Relaxed surfaces of Ca4Y2Mn3Al9 (C2/m)

Miller indices refer to the conventional cell with roughly a = 9.8 Å, b = 5.7 Å, c = 13.5 Å, beta = 90.1°. A slab's termination, or an adsorbate's site, needn't be the most stable one. Unless it was free, the lattice is the bulk crystal's, which may come from another functional.

A (001) slab (18 Al, 8 Ca, 6 Mn and 4 Y atoms), relaxed in r2SCAN with the first 14 atoms held:
36
Lattice="5.6753 0 0 0 9.7207 0 0 0 28.2147" pbc="T T F"
Mn 0 3.234 12.113
Mn 2.838 8.094 12.113
Ca 2.838 1.602 12.726
Ca 0 6.463 12.726
Al 0 1.626 14.424
Al 1.39 4.009 14.428
Al 4.285 4.009 14.428
Al 2.838 6.486 14.424
Al 1.448 8.869 14.428
Al 4.228 8.869 14.428
Y 2.838 1.596 16.052
Y 0 6.456 16.052
Al 2.838 4.834 16.645
Al 0 9.695 16.645
Mn 2.838 1.594 7.864
Mn 0 6.454 7.864
Ca 2.838 4.857 8.023
Ca 0 9.718 8.023
Mn 0 4.819 9.824
Mn 2.838 9.679 9.824
Al 1.392 2.439 9.912
Al 4.284 2.439 9.912
Al 1.446 7.299 9.912
Al 4.229 7.299 9.912
Ca 2.838 4.851 11.582
Ca 0 9.712 11.582
Y 0 3.211 17.313
Y 2.838 8.072 17.313
Al 1.453 0.8 18.855
Al 4.223 0.8 18.855
Al 2.838 3.181 18.864
Al 1.385 5.66 18.855
Al 4.29 5.66 18.855
Al 0 8.041 18.864
Ca 0 3.213 20.59
Ca 2.838 8.073 20.59

A (001) slab (36 Al, 16 Ca, 12 Mn and 8 Y atoms, net moment 0.4 μB), relaxed in r2SCAN with the first 32 atoms held:
72
Lattice="9.7207 0 0 0 11.3505 0 0 0 28.8275" pbc="T T F"
Ca 9.715 0 12.235
Ca 4.855 2.838 12.235
Ca 9.715 5.675 12.235
Ca 4.855 8.513 12.235
Mn 3.234 0 12.726
Mn 8.094 2.838 12.726
Mn 3.234 5.675 12.726
Mn 8.094 8.513 12.726
Ca 6.463 0 13.339
Ca 1.602 2.838 13.339
Ca 6.463 5.675 13.339
Ca 1.602 8.513 13.339
Al 1.626 0 15.037
Al 4.009 1.39 15.041
Al 8.869 1.448 15.041
Al 6.486 2.838 15.037
Al 8.869 4.228 15.041
Al 4.009 4.285 15.041
Al 1.626 5.675 15.037
Al 4.009 7.065 15.041
Al 8.869 7.123 15.041
Al 6.486 8.513 15.037
Al 8.869 9.903 15.041
Al 4.009 9.961 15.041
Y 6.456 0 16.665
Y 1.596 2.838 16.665
Y 6.456 5.675 16.665
Y 1.596 8.513 16.665
Al 9.695 0 17.258
Al 4.834 2.838 17.258
Al 9.695 5.675 17.258
Al 4.834 8.513 17.258
Ca 3.183 0 7.536
Ca 3.183 5.675 7.536
Mn 1.643 2.838 8.343
Mn 1.643 8.513 8.343
Mn 6.388 0 8.522
Mn 6.388 5.675 8.522
Ca 9.547 0 8.621
Ca 9.547 5.675 8.621
Ca 5.03 2.838 8.719
Ca 5.03 8.513 8.719
Mn 4.779 0 10.47
Al 2.406 1.392 10.488
Mn 0.007 2.838 10.469
Al 2.406 4.283 10.488
Mn 4.779 5.675 10.47
Al 2.406 7.068 10.488
Mn 0.007 8.513 10.469
Al 2.406 9.958 10.488
Al 7.314 1.436 10.557
Al 7.314 4.239 10.557
Al 7.314 7.111 10.557
Al 7.314 9.914 10.557
Y 3.212 0 17.905
Y 3.212 5.675 17.905
Y 8.072 2.838 18.062
Y 8.072 8.513 18.062
Al 8.051 0 19.449
Al 8.051 5.675 19.449
Al 0.791 1.439 19.452
Al 5.663 1.38 19.453
Al 3.173 2.838 19.498
Al 0.791 4.236 19.452
Al 5.663 4.295 19.453
Al 0.791 7.114 19.452
Al 5.663 7.056 19.453
Al 3.173 8.513 19.498
Al 0.791 9.911 19.452
Al 5.663 9.97 19.453
Ca 3.21 0 21.167
Ca 3.21 5.675 21.167
